Relaxed structures from a DFT study of Al(iPr-amd)(CH3) adsorbed on Cu(111)

They can include metastable forms and reference structures, such as a clean host or a free molecule. Learned potentials proposed many of the starting structures, and made any amorphous part.

A slab (AlC9Cu100H20N2), relaxed in rev-vdW-DF2 with the first 50 atoms held:
132
Lattice="12.7551 0 0 -6.3776 11.0463 0 0 0 25" pbc="T T F"
Cu 1.275 0.736 6
Cu 3.826 0.736 6
Cu 6.378 0.736 6
Cu 8.929 0.736 6
Cu 11.48 0.736 6
Cu 0 2.946 6
Cu 2.551 2.946 6
Cu 5.102 2.946 6
Cu 7.653 2.946 6
Cu 10.204 2.946 6
Cu -1.276 5.155 6
Cu 1.275 5.155 6
Cu 3.826 5.155 6
Cu 6.378 5.155 6
Cu 8.929 5.155 6
Cu -2.551 7.364 6
Cu 0 7.364 6
Cu 2.551 7.364 6
Cu 5.102 7.364 6
Cu 7.653 7.364 6
Cu -3.827 9.573 6
Cu -1.276 9.573 6
Cu 1.275 9.573 6
Cu 3.826 9.573 6
Cu 6.378 9.573 6
Cu 0 0 8.083
Cu 2.551 0 8.083
Cu 5.102 0 8.083
Cu 7.653 0 8.083
Cu 10.204 0 8.083
Cu -1.276 2.209 8.083
Cu 1.276 2.209 8.083
Cu 3.826 2.209 8.083
Cu 6.378 2.209 8.083
Cu 8.929 2.209 8.083
Cu -2.551 4.418 8.083
Cu 0 4.418 8.083
Cu 2.551 4.418 8.083
Cu 5.102 4.418 8.083
Cu 7.653 4.418 8.083
Cu -3.827 6.628 8.083
Cu -1.276 6.628 8.083
Cu 1.275 6.628 8.083
Cu 3.826 6.628 8.083
Cu 6.378 6.628 8.083
Cu -5.102 8.837 8.083
Cu -2.551 8.837 8.083
Cu 0 8.837 8.083
Cu 2.551 8.837 8.083
Cu 5.102 8.837 8.083
Cu -0.005 1.479 10.149
Cu 5.1 1.475 10.13
Cu 2.543 5.894 10.15
Cu 7.654 5.895 10.147
Cu -3.828 8.101 10.148
Cu 2.552 1.474 10.153
Cu 7.642 1.474 10.159
Cu 10.2 1.477 10.15
Cu -1.277 3.686 10.153
Cu 1.274 3.684 10.155
Cu 3.826 3.679 10.154
Cu 6.37 3.68 10.154
Cu 8.925 3.683 10.152
Cu -2.552 5.893 10.154
Cu -0.004 5.893 10.153
Cu 5.098 5.892 10.15
Cu -1.278 8.106 10.155
Cu 1.27 8.102 10.151
Cu 3.821 8.102 10.15
Cu 6.375 8.103 10.151
Cu -5.106 10.313 10.152
Cu -2.555 10.316 10.154
Cu -0.005 10.319 10.157
Cu 2.547 10.312 10.151
Cu 5.099 10.312 10.153
Cu 1.266 0.741 12.206
Cu 8.918 0.741 12.202
Cu 11.474 0.741 12.213
Cu 3.833 0.753 12.226
Cu 5.097 2.935 12.238
Cu -0.007 2.951 12.222
Cu 2.541 2.95 12.222
Cu 7.653 2.954 12.217
Cu 10.199 2.954 12.213
Cu -1.282 5.16 12.222
Cu 1.267 5.16 12.222
Cu 3.813 5.159 12.2
Cu 6.375 5.16 12.195
Cu 8.923 5.161 12.219
Cu -2.558 7.37 12.218
Cu -0.008 7.368 12.218
Cu 2.543 7.369 12.219
Cu 5.093 7.37 12.208
Cu 7.647 7.369 12.212
Cu -3.837 9.576 12.204
Cu -1.282 9.576 12.222
Cu 1.265 9.58 12.209
Cu 3.819 9.576 12.216
Cu 6.369 9.577 12.218
Cu 6.35 0.75 12.259
Al 4.943 1.43 14.48
H 3.991 4.574 14.54
H 9.019 0.613 14.576
H 6.288 5.641 14.843
H 0.757 9.93 14.819
H 2.496 0.753 15.129
H -2.815 10.383 15.215
N 5.262 3.171 15.288
C 3.508 0.42 15.407
H 4.882 6.579 15.385
C 4.574 4.444 15.478
N 6.552 1.411 15.576
C 5.476 5.675 15.59
C 8.963 0.825 15.66
H 9.246 1.878 15.805
C 0.78 10.126 15.905
C 6.311 2.674 15.96
H 9.706 0.187 16.164
C 7.551 0.531 16.172
H -0.216 9.9 16.314
H 1.51 9.437 16.354
H 3.642 0.587 16.492
H 2.868 3.519 16.467
H 7.784 4.121 16.518
C 3.555 4.365 16.619
H 5.924 5.791 16.587
H 2.96 5.29 16.664
C 7.108 3.4 17.004
H 7.544 0.681 17.271
H 7.717 2.705 17.593
H 4.054 4.231 17.592
H 6.452 3.959 17.681

A slab (AlC9Cu100H20N2), relaxed in rev-vdW-DF2 with the first 50 atoms held:
132
Lattice="12.7551 0 0 -6.3776 11.0463 0 0 0 25" pbc="T T F"
Cu 1.275 0.736 6
Cu 3.826 0.736 6
Cu 6.378 0.736 6
Cu 8.929 0.736 6
Cu 11.48 0.736 6
Cu 0 2.946 6
Cu 2.551 2.946 6
Cu 5.102 2.946 6
Cu 7.653 2.946 6
Cu 10.204 2.946 6
Cu -1.276 5.155 6
Cu 1.275 5.155 6
Cu 3.826 5.155 6
Cu 6.378 5.155 6
Cu 8.929 5.155 6
Cu -2.551 7.364 6
Cu 0 7.364 6
Cu 2.551 7.364 6
Cu 5.102 7.364 6
Cu 7.653 7.364 6
Cu -3.827 9.573 6
Cu -1.276 9.573 6
Cu 1.275 9.573 6
Cu 3.826 9.573 6
Cu 6.378 9.573 6
Cu 0 0 8.083
Cu 2.551 0 8.083
Cu 5.102 0 8.083
Cu 7.653 0 8.083
Cu 10.204 0 8.083
Cu -1.276 2.209 8.083
Cu 1.276 2.209 8.083
Cu 3.826 2.209 8.083
Cu 6.378 2.209 8.083
Cu 8.929 2.209 8.083
Cu -2.551 4.418 8.083
Cu 0 4.418 8.083
Cu 2.551 4.418 8.083
Cu 5.102 4.418 8.083
Cu 7.653 4.418 8.083
Cu -3.827 6.628 8.083
Cu -1.276 6.628 8.083
Cu 1.275 6.628 8.083
Cu 3.826 6.628 8.083
Cu 6.378 6.628 8.083
Cu -5.102 8.837 8.083
Cu -2.551 8.837 8.083
Cu 0 8.837 8.083
Cu 2.551 8.837 8.083
Cu 5.102 8.837 8.083
Cu -0.005 1.473 10.13
Cu 5.099 1.478 10.15
Cu -2.559 5.894 10.149
Cu 2.55 5.893 10.148
Cu -3.832 8.1 10.149
Cu 3.824 8.102 10.149
Cu 2.54 1.474 10.155
Cu 7.648 1.478 10.151
Cu 10.207 1.474 10.158
Cu -1.277 3.681 10.153
Cu 1.267 3.682 10.153
Cu 3.821 3.682 10.154
Cu 6.374 3.685 10.154
Cu 8.927 3.683 10.156
Cu -0.005 5.893 10.151
Cu 5.1 5.891 10.153
Cu 7.648 5.892 10.154
Cu -1.28 8.102 10.153
Cu 1.272 8.102 10.152
Cu 6.374 8.104 10.153
Cu -5.108 10.318 10.155
Cu -2.556 10.313 10.15
Cu -0.004 10.314 10.151
Cu 2.548 10.314 10.151
Cu 5.1 10.32 10.16
Cu 1.25 0.746 12.242
Cu 3.819 0.746 12.203
Cu 6.369 0.742 12.219
Cu 8.922 0.744 12.208
Cu -0.011 2.933 12.226
Cu 2.543 2.951 12.219
Cu 5.093 2.951 12.22
Cu 7.644 2.951 12.221
Cu 10.193 2.952 12.224
Cu -1.286 5.163 12.204
Cu 1.266 5.162 12.205
Cu 3.817 5.158 12.218
Cu 6.37 5.158 12.221
Cu 8.92 5.159 12.221
Cu -2.56 7.369 12.216
Cu -0.008 7.37 12.218
Cu 2.542 7.367 12.211
Cu 5.095 7.365 12.213
Cu 7.644 7.367 12.219
Cu -3.837 9.575 12.201
Cu -1.283 9.579 12.213
Cu 1.265 9.579 12.212
Cu 3.819 9.581 12.201
Cu 6.371 9.57 12.219
Cu 11.487 0.756 12.261
Al 0.051 1.646 14.485
H 3.254 0.939 14.573
H 3.717 9.554 14.584
H 9.509 1.002 14.815
H -3.314 9.464 14.882
H 0.693 4.107 15.112
H -1.067 3.895 15.211
N 1.404 0.521 15.312
C -0.102 3.401 15.4
H -1.815 10.232 15.443
C 2.849 0.499 15.511
N 11.99 0.266 15.59
C -2.897 10.155 15.633
C 3.916 9.503 15.671
H 4.693 8.74 15.827
C 9.661 0.889 15.903
C -5.926 10.905 15.986
H 2.992 9.172 16.168
C 4.351 10.879 16.181
H 8.699 0.596 16.347
H 9.953 1.869 16.309
H 2.871 2.443 16.494
H -0.017 3.207 16.486
H 7.361 8.918 16.569
H -3.028 9.711 16.63
C 3.272 1.431 16.652
H 4.37 1.498 16.702
C -5.692 9.866 17.043
H 4.479 10.816 17.281
H 2.907 1.064 17.624
H 6.155 9.684 17.628
H -4.887 10.169 17.722

A slab (AlC9Cu100H20N2), relaxed in rev-vdW-DF2 with the first 50 atoms held:
132
Lattice="12.7551 0 0 -6.3776 11.0463 0 0 0 25" pbc="T T F"
Cu 1.275 0.736 6
Cu 3.826 0.736 6
Cu 6.378 0.736 6
Cu 8.929 0.736 6
Cu 11.48 0.736 6
Cu 0 2.946 6
Cu 2.551 2.946 6
Cu 5.102 2.946 6
Cu 7.653 2.946 6
Cu 10.204 2.946 6
Cu -1.276 5.155 6
Cu 1.275 5.155 6
Cu 3.826 5.155 6
Cu 6.378 5.155 6
Cu 8.929 5.155 6
Cu -2.551 7.364 6
Cu 0 7.364 6
Cu 2.551 7.364 6
Cu 5.102 7.364 6
Cu 7.653 7.364 6
Cu -3.827 9.573 6
Cu -1.276 9.573 6
Cu 1.275 9.573 6
Cu 3.826 9.573 6
Cu 6.378 9.573 6
Cu 0 0 8.083
Cu 2.551 0 8.083
Cu 5.102 0 8.083
Cu 7.653 0 8.083
Cu 10.204 0 8.083
Cu -1.276 2.209 8.083
Cu 1.276 2.209 8.083
Cu 3.826 2.209 8.083
Cu 6.378 2.209 8.083
Cu 8.929 2.209 8.083
Cu -2.551 4.418 8.083
Cu 0 4.418 8.083
Cu 2.551 4.418 8.083
Cu 5.102 4.418 8.083
Cu 7.653 4.418 8.083
Cu -3.827 6.628 8.083
Cu -1.276 6.628 8.083
Cu 1.275 6.628 8.083
Cu 3.826 6.628 8.083
Cu 6.378 6.628 8.083
Cu -5.102 8.837 8.083
Cu -2.551 8.837 8.083
Cu 0 8.837 8.083
Cu 2.551 8.837 8.083
Cu 5.102 8.837 8.083
Cu 2.548 1.472 10.149
Cu 5.096 1.475 10.148
Cu 1.271 3.683 10.145
Cu -0.009 5.896 10.144
Cu 2.551 5.897 10.15
Cu 5.102 5.892 10.138
Cu 3.821 8.099 10.15
Cu -0.007 10.311 10.147
Cu 2.547 10.312 10.15
Cu -0.002 1.473 10.151
Cu 7.647 1.477 10.151
Cu 10.201 1.476 10.152
Cu -1.28 3.684 10.152
Cu 3.821 3.696 10.163
Cu 6.375 3.687 10.151
Cu 8.926 3.685 10.153
Cu -2.557 5.895 10.153
Cu 7.647 5.894 10.156
Cu -3.831 8.103 10.152
Cu -1.28 8.104 10.151
Cu 1.286 8.094 10.165
Cu 6.365 8.096 10.163
Cu -5.104 10.309 10.152
Cu -2.554 10.309 10.152
Cu 5.099 10.31 10.151
Cu 1.266 0.737 12.218
Cu 3.818 0.737 12.211
Cu 6.369 0.739 12.214
Cu 8.919 0.745 12.208
Cu 11.473 0.743 12.215
Cu -0.011 2.949 12.214
Cu 2.535 2.946 12.201
Cu 5.099 2.949 12.196
Cu 7.648 2.952 12.218
Cu 10.197 2.951 12.221
Cu -1.285 5.159 12.215
Cu 1.26 5.158 12.182
Cu 3.829 5.183 12.248
Cu 6.367 5.162 12.223
Cu 8.92 5.159 12.222
Cu -2.556 7.369 12.221
Cu -0.007 7.367 12.21
Cu 7.65 7.369 12.213
Cu -3.834 9.577 12.219
Cu -1.284 9.576 12.223
Cu 1.259 9.579 12.198
Cu 3.822 9.578 12.202
Cu 6.369 9.575 12.213
Cu 2.558 7.364 12.273
Cu 5.079 7.353 12.251
H 2.582 3.19 14.521
H 3.306 9.617 14.506
H 5.089 3.539 14.595
Al 4.21 6.535 14.583
H 1.01 8.62 14.908
H 0.398 4.709 15.15
N 3.093 5.095 15.281
H 6.668 6.243 15.34
N 2.544 7.22 15.307
H 6.244 7.965 15.326
H 4.568 2.067 15.448
C 3.07 3.644 15.422
H 0.003 6.428 15.384
C 4.519 3.165 15.465
C 2.09 5.968 15.489
C 2.831 9.609 15.504
C 5.864 6.96 15.568
C 1.838 8.457 15.633
H 2.329 10.579 15.636
C 0.653 5.612 15.726
H 3.63 9.514 16.257
H 5.017 3.534 16.377
H 1.246 3.265 16.61
C 2.333 3.135 16.665
H 5.654 6.918 16.651
H 2.527 2.059 16.779
H 0.444 5.414 16.787
C 1.261 8.457 17.055
H 0.464 7.719 17.197
H 0.839 9.448 17.278
H 2.706 3.648 17.566
H 2.061 8.252 17.784

A slab (AlC9Cu100H20N2), relaxed in rev-vdW-DF2 with the first 50 atoms held:
132
Lattice="12.7551 0 0 -6.3776 11.0463 0 0 0 25" pbc="T T F"
Cu 1.275 0.736 6
Cu 3.826 0.736 6
Cu 6.378 0.736 6
Cu 8.929 0.736 6
Cu 11.48 0.736 6
Cu 0 2.946 6
Cu 2.551 2.946 6
Cu 5.102 2.946 6
Cu 7.653 2.946 6
Cu 10.204 2.946 6
Cu -1.276 5.155 6
Cu 1.275 5.155 6
Cu 3.826 5.155 6
Cu 6.378 5.155 6
Cu 8.929 5.155 6
Cu -2.551 7.364 6
Cu 0 7.364 6
Cu 2.551 7.364 6
Cu 5.102 7.364 6
Cu 7.653 7.364 6
Cu -3.827 9.573 6
Cu -1.276 9.573 6
Cu 1.275 9.573 6
Cu 3.826 9.573 6
Cu 6.378 9.573 6
Cu 0 0 8.083
Cu 2.551 0 8.083
Cu 5.102 0 8.083
Cu 7.653 0 8.083
Cu 10.204 0 8.083
Cu -1.276 2.209 8.083
Cu 1.276 2.209 8.083
Cu 3.826 2.209 8.083
Cu 6.378 2.209 8.083
Cu 8.929 2.209 8.083
Cu -2.551 4.418 8.083
Cu 0 4.418 8.083
Cu 2.551 4.418 8.083
Cu 5.102 4.418 8.083
Cu 7.653 4.418 8.083
Cu -3.827 6.628 8.083
Cu -1.276 6.628 8.083
Cu 1.275 6.628 8.083
Cu 3.826 6.628 8.083
Cu 6.378 6.628 8.083
Cu -5.102 8.837 8.083
Cu -2.551 8.837 8.083
Cu 0 8.837 8.083
Cu 2.551 8.837 8.083
Cu 5.102 8.837 8.083
Cu 10.202 1.474 10.149
Cu -1.277 3.682 10.148
Cu 3.821 3.682 10.149
Cu 5.098 5.894 10.15
Cu -3.832 8.106 10.149
Cu 1.273 8.104 10.13
Cu 6.376 8.105 10.148
Cu -0.001 1.475 10.153
Cu 2.547 1.474 10.154
Cu 5.096 1.474 10.151
Cu 7.648 1.473 10.151
Cu 1.274 3.687 10.154
Cu 6.372 3.683 10.15
Cu 8.925 3.684 10.152
Cu -2.555 5.894 10.152
Cu -0.004 5.899 10.153
Cu 2.545 5.899 10.154
Cu 7.65 5.895 10.153
Cu -1.275 8.102 10.153
Cu 3.817 8.102 10.154
Cu -5.105 10.314 10.154
Cu -2.552 10.311 10.156
Cu 0.001 10.306 10.158
Cu 2.542 10.306 10.16
Cu 5.098 10.311 10.153
Cu 1.269 0.741 12.221
Cu 3.818 0.742 12.221
Cu 6.369 0.738 12.208
Cu 8.919 0.739 12.2
Cu 11.476 0.742 12.213
Cu 2.542 2.95 12.219
Cu 5.094 2.95 12.219
Cu -0.007 2.952 12.218
Cu 7.643 2.952 12.212
Cu 10.197 2.953 12.211
Cu -1.286 5.159 12.205
Cu 1.267 5.159 12.219
Cu 3.815 5.156 12.202
Cu 6.37 5.157 12.212
Cu 8.92 5.159 12.218
Cu -2.562 7.369 12.205
Cu 0.007 7.38 12.227
Cu 2.531 7.38 12.239
Cu 5.096 7.372 12.2
Cu 7.645 7.369 12.216
Cu -3.834 9.578 12.221
Cu -1.286 9.58 12.224
Cu 3.827 9.58 12.218
Cu 6.371 9.579 12.22
Cu 1.263 9.557 12.261
Al 1.166 7.955 14.482
H 8.929 0.818 14.568
H 3.372 5.525 14.55
H 6.473 0.089 14.813
H 5.471 6.932 14.876
H -0.659 6.188 15.119
H -1.337 7.825 15.224
N 2.82 7.337 15.297
H 5.54 5.247 15.426
C -0.431 7.226 15.407
C 3.553 6.09 15.492
C 5.072 6.224 15.621
N 1.972 9.349 15.576
C 9.072 0.676 15.656
H 10.123 0.392 15.814
C 6.652 0.011 15.901
C 2.931 8.494 15.967
H 8.89 1.645 16.147
C 1.723 10.658 16.17
H 6.429 0.991 16.346
H -0.428 10.316 16.309
H 1.868 5.105 16.46
H -0.215 7.247 16.491
H 4.93 9.007 16.528
C 2.945 5.256 16.625
H 5.391 6.551 16.62
H 3.429 4.269 16.675
C 3.961 8.808 17.011
H 1.848 10.578 17.269
H 3.077 5.752 17.6
H 3.68 9.693 17.592
H 4.096 7.962 17.697
